Relaxed structures from a DFT study of the gas-phase abstraction MoCl5 + SiCl3 → MoCl4 + SiCl4

They can include metastable forms and fragments. Learned potentials proposed many of the starting structures.

The products' complex (8 Cl, 1 Mo and 1 Si atoms, triplet), relaxed in ωB97X-D3(BJ):
10
pbc="F F F"
Mo 0.884 -1.176 -1.231
Cl -0.398 -2.603 -0.088
Cl 1.038 -2.339 -3.139
Cl 0.81 0.273 1.186
Cl -0.058 0.673 -2.069
Cl 3.057 -1.111 -0.71
Cl -0.737 3.122 0.563
Si -0.94 1.326 1.431
Cl -1.189 1.539 3.416
Cl -2.467 0.297 0.642

The reactants' complex (8 Cl, 1 Mo and 1 Si atoms, triplet), relaxed in ωB97X-D3(BJ):
10
pbc="F F F"
Mo 0.683 0.23 1.525
Cl 2.756 0.435 0.592
Cl 1.648 0.075 3.516
Cl -1.325 -0.194 2.523
Cl 0.058 2.222 0.853
Cl 0.412 -1.635 0.345
Cl -1.079 -2.093 -2.997
Si -1.288 -0.082 -2.755
Cl -2.42 0.283 -1.099
Cl 0.554 0.759 -2.502
